Relaxed structures from a DFT study of an O vacancy holding one H in amorphous In-Ga-Zn oxide (In:Ga:Zn = 5:1:3)

They can include metastable forms and reference structures, such as a clean host or a free molecule. Learned potentials proposed many of the starting structures, and made any amorphous part.

A periodic cell (Ga8HIn40O95Zn24, charge -1), relaxed in HSE06:
168
Lattice="12.9704 0 0 0 12.9704 0 0 0 12.9704" pbc="T T T"
O 10.744 7.045 0.073
O 10.394 2.781 0.242
O 0.327 4.519 0.242
Zn 12.204 11.211 0.439
In 11.148 4.939 0.538
O 10.508 10.119 0.498
Zn 4.115 4.346 0.941
O 11.118 12.832 1.007
O 2.291 0.652 1.125
O 7.606 1.417 1.095
In 1.195 2.722 1.098
In 7.375 4.433 1.133
O 2.986 5.989 1.088
Zn 4.324 0.648 1.165
In 4.09 7.779 1.204
O 5.882 8.906 1.295
In 2.798 11.087 1.256
O 4.744 11.72 1.47
Zn 7.56 7.892 1.623
O 2.591 9.084 1.622
Zn 9.324 2.166 1.716
O 0.708 11.209 1.768
In 6.555 10.732 2.002
In 0.552 9.02 2.174
Ga 10.186 9.894 2.223
O 7.376 6.16 2.308
O 10.517 5.32 2.512
O 0.029 1.83 2.646
O 8.445 9.37 2.624
O 8.108 3.435 2.738
O 4.925 4.126 2.667
O 0.512 6.98 2.666
In 11.473 0.3 2.914
O 4.882 1.278 2.941
Zn 6.886 1.628 2.94
O 2.006 3.885 2.913
In 1.47 0.175 3.066
O 11.498 8.902 3.073
O 6.994 12.429 3.076
In 2.245 5.984 3.177
O 4.271 7.054 3.241
Zn 5.735 5.725 3.392
O 10.37 11.346 3.392
O 9.803 1.343 3.451
O 2.953 11.765 3.476
In 3.727 2.825 3.767
In 11.728 6.527 3.756
In 8.866 5.063 3.949
In 4.913 12.358 3.918
O 5.536 10.309 4.061
In 8.681 12.484 4.181
O 12.831 12.468 4.266
In 0.542 2.989 4.449
O 0.844 9.621 4.357
O 2.178 1.577 4.458
O 12.356 4.677 4.67
In 4.817 8.439 4.718
In 8.702 8.87 4.681
In 11.924 10.475 4.724
O 6.875 5.143 4.823
O 9.699 6.888 4.836
O 7.282 1.453 4.96
O 6.905 8.027 4.956
Zn 2.297 10.842 5.003
O 2.143 6.472 5.248
O 8.108 10.814 5.437
In 10.015 1.979 5.592
O 4.522 3.197 5.658
O 12.398 7.146 5.727
O 10.008 12.885 5.695
O 12.117 1.992 5.842
O 8.962 3.721 5.758
O 3.306 9.389 5.84
In 6.658 3.31 5.853
In 1.237 8.245 5.948
O 10.34 9.477 5.888
Zn 6.255 10.691 5.979
O 5.187 12.455 6.015
O 1.533 3.723 6.237
In 0.066 0.213 6.347
In 6.89 6.562 6.427
O 4.912 7.167 6.435
Zn 10.713 7.63 6.546
O 1.902 12.124 6.494
In 0.07 5.221 6.574
Zn 6.83 0.466 6.654
O 12.232 11.281 6.692
Zn 3.276 6.248 6.822
Ga 3.139 3.173 6.877
In 9.686 11.268 6.916
Zn 3.657 12.672 7.349
O 6.832 4.767 7.531
O 6.825 2.119 7.727
O 5.894 9.937 7.74
In 1.011 10.513 7.728
O 9.779 1.82 7.822
H 2.788 7.647 7.823
O 7.907 12.251 7.837
O 2.998 1.648 7.878
Zn 8.505 3.378 7.893
In 3.953 9.066 7.93
O 3.538 4.667 7.994
O 7.968 7.407 8.043
O 11.771 4.45 8.096
O 0.997 6.209 8.189
O 0.15 0.996 8.436
O 11.017 7.615 8.419
In 11.633 2.467 8.526
O 2.966 10.856 8.627
Zn 5.27 4.812 8.726
O 10.431 11.8 8.719
Zn 6.663 8.484 8.958
O 4.899 12.774 8.965
Ga 1.701 1.697 9.175
In 0.442 7.963 9.173
Zn 5.867 1.464 9.287
Zn 2.013 5.002 9.332
Zn 7.941 5.844 9.299
In 6.59 11.376 9.254
In 9.198 0.373 9.392
O 9.242 4.369 9.369
O 4.906 7.808 9.373
Zn 9.515 8.486 9.454
In 11.054 5.786 9.596
O 0.214 10.109 9.679
O 1.126 3.325 9.825
O 7.872 9.7 10.093
O 6.321 5.336 10.214
O 7.275 0.216 10.304
O 4.888 2.878 10.314
O 2.199 8.462 10.338
In 11.537 11.194 10.281
O 10.627 1.803 10.384
In 3.646 11.808 10.398
O 9.289 6.811 10.453
O 2.568 0.876 10.669
O 12.439 7.066 10.745
Ga 3.672 7.419 10.689
O 5.304 10.645 10.768
O 2.839 5.771 10.911
O 10.609 9.378 10.943
Ga 6.213 3.861 11.242
In 9.48 3.455 11.286
O 11.323 4.518 11.303
O 9.835 12.299 11.31
O 7.58 2.657 11.43
Zn 0.004 3.499 11.405
Zn 1.367 9.794 11.455
Ga 3.743 2.1 11.557
O 12.632 12.194 11.718
Ga 11.728 8.223 12.013
In 9.041 10.452 12.014
In 6.167 9.348 12.096
O 2.447 11.335 12.072
Zn 1.349 0.147 12.208
In 11.245 0.899 12.241
Ga 9.075 6.854 12.243
O 4.599 7.949 12.177
In 7.048 0.606 12.316
O 4.941 0.936 12.353
O 0.221 1.82 12.389
Zn 1.901 5.446 12.532
O 8.829 5.081 12.736
O 8.011 8.283 12.677
O 2.932 3.199 12.812
O 5.756 4.378 12.917
O 0.086 9.185 12.852
O 7.285 11.145 12.931

A periodic cell (Ga8In40O96Zn24), relaxed in r2SCAN:
168
Lattice="12.9704 0 0 0 12.9704 0 0 0 12.9704" pbc="T T T"
O 10.785 7.038 0.044
O 10.385 2.777 0.248
O 0.321 4.518 0.223
Zn 12.184 11.22 0.445
In 11.144 4.93 0.538
O 10.534 10.085 0.521
Zn 4.113 4.335 0.908
O 2.984 5.986 0.998
O 11.04 12.814 0.984
O 2.31 0.695 1.124
Zn 4.348 0.689 1.141
O 7.56 1.589 1.065
In 1.18 2.716 1.089
In 4.11 7.772 1.122
In 7.424 4.352 1.165
O 5.894 8.92 1.252
In 2.836 11.105 1.272
O 4.785 11.768 1.486
Zn 7.542 7.856 1.628
O 2.605 9.085 1.555
Zn 9.348 2.169 1.744
O 0.703 11.233 1.752
In 6.586 10.736 1.999
In 0.55 9.02 2.097
Ga 10.174 9.826 2.239
O 7.388 6.129 2.332
O 10.5 5.332 2.512
O 12.948 1.803 2.641
O 8.422 9.33 2.65
O 4.782 4.206 2.696
O 0.587 7.019 2.741
O 8.113 3.418 2.841
In 11.447 0.251 2.895
O 4.92 1.312 2.92
O 1.943 3.825 2.866
In 1.441 0.168 3.039
Zn 6.932 1.625 2.974
O 7.036 12.472 3.042
In 2.309 5.905 3.066
O 11.509 8.843 3.072
O 4.283 7.077 3.175
Zn 5.728 5.73 3.383
O 10.367 11.297 3.385
O 9.788 1.317 3.457
O 2.956 11.775 3.456
In 11.732 6.548 3.737
In 3.685 2.794 3.755
In 4.926 12.374 3.892
In 8.843 5.093 4
O 5.577 10.326 4.029
In 8.691 12.446 4.216
O 0.861 9.685 4.306
O 12.811 12.442 4.273
In 0.493 2.98 4.444
O 2.138 1.55 4.47
O 12.341 4.701 4.68
In 4.796 8.462 4.656
In 8.651 8.831 4.723
In 11.908 10.438 4.733
O 9.719 6.902 4.845
O 6.803 5.166 4.865
O 7.385 1.41 5.014
Zn 2.257 10.94 5.018
O 6.826 8.017 5.053
O 2.194 6.279 5.161
O 8.085 10.788 5.459
In 9.937 1.949 5.595
O 4.533 3.083 5.644
In 1.384 8.137 5.574
O 12.466 7.207 5.737
O 3.283 9.431 5.721
O 10.102 12.825 5.699
O 8.934 3.745 5.796
O 12.069 2.035 5.92
In 6.655 3.294 5.869
O 10.334 9.464 5.887
Zn 6.228 10.685 5.981
O 5.191 12.461 6.012
O 1.53 3.661 6.239
In 0.002 0.204 6.305
In 6.666 6.55 6.518
O 4.65 7.231 6.489
Zn 10.726 7.609 6.528
O 1.921 12.187 6.486
In 0.144 5.255 6.554
Zn 6.829 0.444 6.69
O 12.324 11.188 6.715
Ga 3.136 3.053 6.846
Zn 3.188 6.043 6.831
In 9.678 11.225 6.948
Zn 3.714 12.69 7.395
O 6.759 4.738 7.571
O 1.548 8.863 7.551
O 6.869 2.105 7.749
O 5.793 9.968 7.731
O 9.793 1.841 7.812
O 7.934 12.233 7.85
O 2.996 1.574 7.898
Zn 8.512 3.394 7.892
In 3.779 9.172 7.851
O 3.565 4.505 7.993
O 1.39 6.212 8.041
In 1.031 10.873 7.966
O 11.875 4.522 8.109
O 7.821 7.418 8.08
O 0.144 0.888 8.432
In 11.697 2.49 8.435
O 10.893 7.606 8.39
O 3.009 11.041 8.704
O 10.511 11.845 8.692
Zn 5.247 4.626 8.813
Zn 6.48 8.481 8.937
O 4.984 12.83 8.998
Ga 1.678 1.63 9.169
O 4.673 7.799 9.189
In 0.645 7.902 9.198
O 9.23 4.409 9.343
Zn 2.05 4.863 9.306
Zn 7.885 5.858 9.321
In 6.597 11.364 9.263
In 9.238 0.392 9.388
Zn 5.991 1.484 9.364
Zn 9.412 8.474 9.43
In 11.002 5.81 9.573
O 0.237 10.088 9.738
O 1.047 3.267 9.764
O 7.785 9.631 10.114
O 7.327 0.183 10.331
O 4.916 2.915 10.302
O 6.261 5.388 10.25
In 11.532 11.171 10.298
O 10.665 1.823 10.359
O 9.243 6.817 10.47
O 2.246 8.464 10.473
In 3.742 11.938 10.507
O 2.563 0.895 10.683
O 12.469 7.05 10.666
Ga 3.69 7.36 10.685
O 5.297 10.621 10.783
O 2.841 5.709 10.858
O 10.582 9.352 10.924
O 7.58 2.644 11.336
In 9.485 3.453 11.26
Ga 6.246 3.894 11.271
O 11.312 4.538 11.291
O 9.857 12.282 11.303
Zn 12.935 3.491 11.377
Ga 3.757 2.125 11.532
Zn 1.399 9.844 11.5
O 12.648 12.184 11.733
Ga 11.749 8.208 11.954
O 4.749 7.81 12.106
In 6.232 9.322 12.055
In 9.068 10.442 12.05
O 2.466 11.379 12.111
Zn 1.35 0.154 12.231
In 11.244 0.9 12.225
O 4.917 0.868 12.28
Ga 9.088 6.855 12.265
In 7.073 0.553 12.352
O 0.219 1.821 12.373
Zn 1.892 5.383 12.463
O 8.827 5.074 12.744
O 8.074 8.319 12.726
O 2.927 3.224 12.765
O 0.087 9.174 12.835
O 7.316 11.216 12.936
O 5.781 4.329 12.963

A periodic cell (Ga8HIn40O95Zn24, charge +1), relaxed in r2SCAN:
168
Lattice="12.9704 0 0 0 12.9704 0 0 0 12.9704" pbc="T T T"
O 10.799 7.031 0.04
O 5.766 4.202 0.077
O 10.365 2.743 0.196
O 0.302 4.497 0.179
Zn 12.185 11.171 0.342
In 11.122 4.893 0.483
O 10.53 10.034 0.463
Zn 4.08 4.471 0.871
O 11.053 12.765 0.859
O 2.907 6.096 0.953
O 5.883 9.167 1.019
In 1.157 2.705 1.062
In 7.5 4.507 1.094
In 4.132 7.898 1.111
O 2.331 0.748 1.209
Zn 4.377 0.856 1.182
O 7.566 1.293 1.229
O 2.561 9.229 1.217
In 2.808 11.314 1.358
Zn 7.427 8.007 1.524
In 6.639 11.015 1.513
O 4.767 11.918 1.608
Zn 9.295 2.111 1.662
O 0.653 11.293 1.725
In 0.575 9.079 2.135
O 7.321 6.255 2.201
Ga 10.197 9.743 2.186
O 10.503 5.326 2.469
O 12.884 1.83 2.608
O 8.443 9.307 2.603
O 8.11 3.459 2.736
In 11.42 0.231 2.767
O 4.399 4.503 2.818
O 1.813 3.824 2.879
O 4.918 1.415 2.987
Zn 6.94 1.674 3.026
O 11.547 8.759 3.021
In 1.378 0.231 3.101
In 2.531 5.842 3.066
O 0.801 7.125 3.107
O 4.396 7.234 3.057
O 6.889 12.128 3.21
Zn 5.781 5.803 3.312
O 10.397 11.248 3.302
O 9.742 1.238 3.404
O 2.891 11.857 3.495
In 11.688 6.568 3.688
In 3.574 2.812 3.786
In 4.887 12.367 3.898
In 8.916 4.995 4.023
In 8.677 12.305 4.125
O 0.926 9.8 4.205
O 12.728 12.53 4.262
In 0.378 3.045 4.414
O 1.998 1.597 4.592
O 12.161 4.717 4.712
In 8.543 8.773 4.652
In 11.933 10.536 4.728
O 6.829 5.124 4.785
O 9.662 6.884 4.818
O 4.576 10.231 4.825
In 4.559 8.184 4.9
O 7.399 1.429 4.95
O 6.682 7.955 4.961
O 2.79 6.664 5.106
Zn 2.573 10.775 5.097
In 1.224 8.025 5.217
In 9.938 1.837 5.549
O 7.925 10.668 5.456
O 4.493 3.133 5.627
O 12.414 7.183 5.734
O 9.981 12.711 5.658
In 6.616 3.275 5.844
O 8.962 3.676 5.771
O 10.312 9.47 5.776
O 12.085 2.006 5.964
O 5.269 12.598 5.987
O 1.552 3.94 6.079
Zn 6.075 10.705 6.06
In 0.259 0.239 6.267
In 6.718 6.496 6.456
Zn 10.637 7.638 6.493
O 2.164 12.204 6.49
Zn 6.943 0.448 6.642
In 12.916 5.245 6.609
O 2.373 9.262 6.55
O 12.537 11.216 6.633
Ga 3.079 3.23 6.801
O 4.752 7.387 6.879
In 9.54 11.118 6.906
Zn 3.086 6.308 7.042
Zn 3.818 12.909 7.329
O 6.711 4.713 7.522
O 6.874 2.106 7.695
In 1.262 10.693 7.741
O 2.991 1.732 7.847
O 9.789 1.766 7.755
Zn 8.547 3.354 7.846
O 7.932 12.211 7.848
O 7.939 7.322 7.939
O 5.858 10.029 7.863
O 3.539 4.628 7.986
O 1.239 6.258 8.019
O 11.808 4.441 8.144
In 3.989 9.096 8.219
In 11.71 2.394 8.347
O 10.848 7.519 8.331
O 0.22 0.866 8.397
O 10.54 11.68 8.578
H 2.813 7.744 8.651
Zn 5.246 4.544 8.796
Zn 6.802 8.554 8.754
O 3.002 10.824 8.918
O 4.934 12.834 8.996
Ga 1.717 1.64 9.163
In 9.328 0.299 9.312
Zn 5.977 1.493 9.294
O 9.178 4.379 9.325
Zn 2 4.848 9.255
Zn 7.88 5.851 9.307
O 0.264 9.773 9.293
Zn 9.575 8.497 9.428
In 6.629 11.45 9.357
In 0.994 7.831 9.504
In 11.016 5.809 9.568
O 1.04 3.262 9.742
O 5.166 8.111 9.803
O 7.935 9.699 10.057
In 11.742 11.03 10.078
O 6.249 5.355 10.241
O 7.378 0.333 10.252
O 10.702 1.817 10.281
O 4.941 2.914 10.29
O 9.243 6.837 10.43
In 3.753 11.904 10.547
O 2.6 0.905 10.668
O 12.538 6.997 10.715
O 2.863 5.629 10.8
Ga 3.908 7.157 10.845
O 10.722 9.334 10.886
O 2.445 8.308 10.993
O 5.45 10.791 10.998
O 9.992 12.242 11.125
In 9.511 3.416 11.2
Zn 12.922 3.452 11.345
Ga 6.227 3.897 11.313
O 11.313 4.522 11.253
Ga 3.762 2.148 11.54
O 7.601 2.707 11.546
O 12.704 12.075 11.59
In 6.199 8.987 11.69
In 9.141 10.473 11.925
Ga 11.796 8.18 11.969
Zn 1.338 0.118 12.148
In 11.267 0.817 12.093
Ga 9.119 6.905 12.231
Zn 1.81 9.587 12.188
O 2.516 11.434 12.194
In 7.108 0.679 12.3
O 4.944 0.947 12.325
O 0.228 1.764 12.331
O 4.996 7.345 12.306
Zn 1.856 5.413 12.431
O 8.069 8.369 12.614
O 8.877 5.116 12.667
O 2.927 3.249 12.774
O 7.599 11.576 12.791
O 0.078 9.119 12.942

A periodic cell (Ga8HIn40O95Zn24, charge +1), relaxed in HSE06:
168
Lattice="12.9704 0 0 0 12.9704 0 0 0 12.9704" pbc="T T T"
O 10.789 7.016 0.036
O 5.79 4.205 0.085
O 10.362 2.734 0.184
O 0.297 4.474 0.192
Zn 12.179 11.165 0.335
In 11.116 4.88 0.483
O 10.513 10.046 0.463
Zn 4.103 4.468 0.891
O 11.087 12.781 0.856
O 2.932 6.1 0.982
O 5.888 9.197 1.02
In 1.155 2.691 1.069
In 7.51 4.546 1.101
In 4.142 7.919 1.144
Zn 4.355 0.872 1.197
O 7.558 1.264 1.231
O 2.564 9.241 1.213
O 2.322 0.761 1.253
In 2.773 11.33 1.361
Zn 7.437 8.049 1.523
In 6.587 11.068 1.462
Zn 9.283 2.094 1.647
O 4.727 11.931 1.616
O 0.648 11.265 1.722
In 0.581 9.072 2.14
O 7.274 6.285 2.157
Ga 10.229 9.713 2.186
O 10.533 5.311 2.477
O 12.895 1.84 2.624
O 8.5 9.267 2.63
O 8.137 3.478 2.711
In 11.44 0.239 2.759
O 4.407 4.508 2.843
O 1.829 3.826 2.893
O 4.909 1.418 3.007
Zn 6.941 1.69 3.022
O 11.572 8.72 2.996
In 1.398 0.259 3.134
In 2.55 5.842 3.082
O 0.826 7.125 3.115
O 4.402 7.246 3.073
O 6.883 12.082 3.207
Zn 5.801 5.809 3.327
O 10.437 11.229 3.294
O 9.736 1.193 3.388
O 2.889 11.866 3.503
In 11.709 6.561 3.69
In 3.578 2.821 3.801
In 4.885 12.367 3.894
In 8.962 4.96 4.046
In 8.692 12.238 4.071
O 0.908 9.796 4.217
O 12.738 12.546 4.253
In 0.382 3.061 4.419
O 1.996 1.62 4.613
O 12.179 4.726 4.726
In 8.565 8.742 4.655
In 11.947 10.565 4.744
O 6.876 5.117 4.786
O 9.685 6.865 4.817
O 4.569 10.221 4.833
O 7.368 1.476 4.943
In 4.588 8.185 4.905
O 6.704 7.934 4.956
O 2.797 6.679 5.115
Zn 2.576 10.774 5.102
In 1.234 8.025 5.209
O 7.929 10.636 5.445
In 9.93 1.803 5.53
O 4.484 3.164 5.633
O 9.921 12.696 5.636
O 12.441 7.174 5.735
In 6.604 3.285 5.846
O 9.003 3.648 5.765
O 10.327 9.482 5.771
O 12.07 1.99 5.936
O 5.273 12.597 5.97
O 1.541 3.945 6.099
Zn 6.077 10.706 6.062
In 0.282 0.267 6.263
In 6.732 6.493 6.454
Zn 10.678 7.656 6.49
O 2.165 12.214 6.495
Zn 6.95 0.46 6.622
In 12.921 5.246 6.624
O 2.35 9.262 6.561
O 12.544 11.268 6.63
Ga 3.079 3.261 6.812
O 4.782 7.4 6.865
In 9.508 11.118 6.89
Zn 3.099 6.343 7.06
Zn 3.825 12.936 7.315
O 6.708 4.713 7.505
O 9.786 1.725 7.747
O 6.867 2.11 7.69
In 1.255 10.701 7.725
O 2.999 1.757 7.846
Zn 8.552 3.326 7.835
O 7.907 12.2 7.843
O 5.833 10.036 7.867
O 3.543 4.654 7.997
O 1.22 6.28 8.037
O 7.916 7.318 7.952
O 11.837 4.419 8.16
In 3.973 9.095 8.226
In 11.678 2.383 8.33
O 10.832 7.48 8.329
O 0.232 0.929 8.378
H 2.864 7.685 8.633
O 10.491 11.63 8.579
Zn 5.257 4.55 8.8
Zn 6.78 8.559 8.752
O 2.976 10.809 8.92
O 4.92 12.825 9.001
Ga 1.73 1.677 9.164
O 0.214 9.769 9.227
In 9.317 0.272 9.31
Zn 5.974 1.482 9.292
O 9.194 4.351 9.314
Zn 2.014 4.886 9.278
Zn 7.896 5.829 9.297
Zn 9.57 8.466 9.441
In 6.613 11.449 9.358
In 0.944 7.846 9.48
In 11.019 5.789 9.57
O 1.104 3.285 9.797
O 5.154 8.124 9.812
O 7.911 9.699 10.069
In 11.714 11.005 10.064
O 7.377 0.321 10.25
O 6.276 5.329 10.244
O 10.691 1.797 10.275
O 4.947 2.908 10.305
O 9.25 6.807 10.434
In 3.734 11.881 10.53
O 2.608 0.904 10.659
O 12.517 7.005 10.705
O 2.834 5.684 10.834
Ga 3.853 7.22 10.841
O 2.405 8.385 10.909
O 10.708 9.325 10.894
O 5.438 10.799 10.999
O 9.989 12.229 11.118
In 9.519 3.405 11.197
Ga 6.236 3.884 11.323
O 11.312 4.51 11.256
Zn 12.926 3.441 11.356
Ga 3.762 2.145 11.547
O 7.614 2.698 11.536
O 12.684 12.052 11.558
In 6.189 8.995 11.68
In 9.132 10.473 11.925
Ga 11.785 8.167 11.975
Zn 1.316 0.106 12.091
In 11.265 0.802 12.078
Ga 9.113 6.895 12.227
Zn 1.797 9.585 12.203
O 2.51 11.446 12.194
In 7.102 0.696 12.293
O 0.223 1.743 12.338
O 4.928 7.424 12.305
O 4.955 0.978 12.354
Zn 1.871 5.399 12.48
O 8.053 8.354 12.595
O 8.884 5.108 12.671
O 2.938 3.241 12.797
O 7.6 11.593 12.778
O 0.069 9.094 12.951

A periodic cell (Ga8HIn40O95Zn24, charge +1), relaxed in r2SCAN:
168
Lattice="12.9704 0 0 0 12.9704 0 0 0 12.9704" pbc="T T T"
O 5.726 4.639 0.03
O 10.947 7.078 0.02
O 10.326 2.73 0.25
O 0.313 4.532 0.232
Zn 12.245 11.194 0.396
In 11.164 4.938 0.501
O 10.61 10.055 0.512
Zn 4.035 4.476 0.836
In 7.56 4.522 0.932
O 2.906 6.153 0.929
O 11.083 12.774 0.956
O 2.259 0.704 1.136
Zn 4.263 0.798 1.143
In 1.125 2.699 1.101
In 4.165 7.899 1.097
O 4.742 11.889 1.147
O 5.971 9.093 1.186
In 2.846 11.164 1.193
O 7.661 0.882 1.375
Zn 7.558 7.956 1.623
In 6.554 11.051 1.62
Zn 9.284 2.005 1.685
O 2.687 9.177 1.678
O 0.752 11.26 1.775
In 0.643 9.033 2.112
Ga 10.232 9.817 2.239
O 7.466 6.165 2.27
O 10.505 5.31 2.481
O 8.031 3.419 2.594
O 12.904 1.748 2.653
O 8.54 9.254 2.691
O 4.365 4.501 2.767
In 11.379 0.228 2.888
O 4.908 1.519 2.851
Zn 6.906 1.811 2.929
O 1.769 3.842 2.87
In 2.47 5.869 3.002
O 4.486 7.16 3.022
In 1.441 0.087 3.069
O 0.717 7.083 3.058
O 11.656 8.913 3.064
Zn 5.807 5.707 3.23
O 10.315 11.309 3.385
O 9.684 1.249 3.495
O 6.68 11.818 3.465
O 3.198 11.898 3.477
In 11.719 6.455 3.744
In 3.542 2.873 3.751
In 8.822 5.037 3.925
In 8.548 12.318 4.226
In 4.982 12.832 4.161
O 1.056 9.779 4.348
O 12.767 12.446 4.286
In 0.429 2.938 4.421
O 2.098 1.526 4.475
O 12.188 4.588 4.749
In 8.595 8.803 4.742
In 11.96 10.457 4.707
O 6.779 5.152 4.793
O 6.998 1.257 4.855
O 9.681 6.848 4.858
In 4.563 8.034 4.856
O 2.721 6.628 5.027
Zn 2.587 10.882 5.013
O 6.683 8.1 5.092
In 1.236 8.017 5.352
In 9.998 1.867 5.609
O 4.506 3.033 5.597
O 8.844 3.592 5.614
O 7.962 10.675 5.595
O 12.456 7.052 5.721
O 4.112 9.833 5.731
In 6.613 3.242 5.815
O 10.379 9.439 5.771
O 9.862 12.759 5.76
O 12.111 1.95 5.981
O 1.65 3.847 6.06
Zn 6.096 10.543 6.136
O 5.23 12.418 6.164
In 0.102 0.134 6.345
O 2.028 12.148 6.439
In 6.746 6.519 6.494
Zn 10.746 7.649 6.499
In 0.01 5.113 6.626
O 12.42 11.105 6.69
Zn 6.891 0.371 6.768
Ga 3.145 3.096 6.834
O 4.692 7.166 6.779
Zn 3.103 6.056 6.899
In 9.644 11.12 7.061
O 1.807 8.767 7.294
O 6.802 4.68 7.494
Zn 3.725 12.684 7.46
O 6.848 2.085 7.681
O 9.739 1.916 7.783
In 1.173 10.732 7.828
O 2.994 1.606 7.865
Zn 8.469 3.435 7.881
O 3.614 4.502 8.011
O 1.368 6.125 7.98
O 7.943 7.333 7.999
In 3.955 9.117 7.993
O 5.915 10.002 7.98
O 7.954 12.232 7.998
O 11.873 4.363 8.191
O 11.361 7.445 8.306
H 9.431 9.701 8.296
O 0.23 0.884 8.457
In 11.666 2.33 8.457
O 10.762 12.185 8.524
O 3.07 11.008 8.692
Zn 5.325 4.694 8.779
In 0.622 7.864 9.017
Zn 6.787 8.524 8.955
O 4.967 12.889 9.056
Ga 1.733 1.663 9.19
Zn 5.924 1.565 9.308
Zn 2.127 4.886 9.341
Zn 9.908 8.518 9.271
In 9.245 0.402 9.36
O 9.216 4.391 9.395
Zn 8.001 5.932 9.367
O 4.941 7.83 9.351
In 6.599 11.46 9.442
In 11.135 5.738 9.627
O 0.266 10.019 9.581
O 1.163 3.293 9.822
In 11.603 11.236 10.118
O 6.386 5.354 10.226
O 2.346 8.474 10.202
O 4.939 2.995 10.322
O 7.689 9.717 10.347
O 7.344 0.499 10.357
O 10.628 1.823 10.367
O 9.446 6.947 10.36
In 3.687 11.961 10.501
O 2.601 0.934 10.715
O 12.66 6.998 10.683
Ga 3.755 7.368 10.666
O 2.883 5.743 10.883
O 10.784 9.369 10.892
O 5.288 10.834 10.977
O 9.89 12.223 11.173
In 9.485 3.44 11.277
O 11.356 4.476 11.299
Zn 1.461 9.789 11.328
Zn 0.024 3.473 11.376
Ga 6.182 3.966 11.361
Ga 3.746 2.211 11.547
O 12.648 12.164 11.668
Ga 11.941 8.209 11.923
O 7.57 2.886 11.989
In 6.274 9.312 11.953
In 9.167 10.396 11.989
O 2.386 11.367 12.05
O 4.741 7.882 12.113
Zn 1.319 0.159 12.207
In 11.227 0.851 12.194
Ga 9.272 7.007 12.184
In 7.066 0.626 12.399
O 4.999 1.159 12.387
O 0.19 1.808 12.37
Zn 1.8 5.498 12.432
O 9.011 5.225 12.633
O 8.163 8.343 12.724
O 2.886 3.268 12.792
O 0.265 9.17 12.818
O 7.456 11.352 12.78
